Relaxed crystal structures

AgAu (P-6m2), relaxed in r2SCAN:
{"group": "P-6m2", "cell": {"a": 2.892, "c": 4.804}, "sites": [["Au", "1a", 0, 0, 0], ["Ag", "1d", "1/3", "2/3", 0.5]]}

AgAu5 (P4/mmm), relaxed in r2SCAN:
{"group": "P4/mmm", "cell": {"a": 2.918, "c": 12.329}, "sites": [["Ag", "1a", 0, 0, 0], ["Au", "2h", 0.5, 0.5, 0.1656], ["Au", "2g", 0, 0, 0.3335], ["Au", "1d", 0.5, 0.5, 0.5]]}

AgAu3 (I4/mmm), relaxed in r2SCAN:
{"group": "I4/mmm", "cell": {"a": 4.102, "c": 8.299}, "sites": [["Ag", "2a", 0, 0, 0], ["Au", "2b", 0, 0, 0.5], ["Au", "4d", 0, 0.5, 0.25]]}
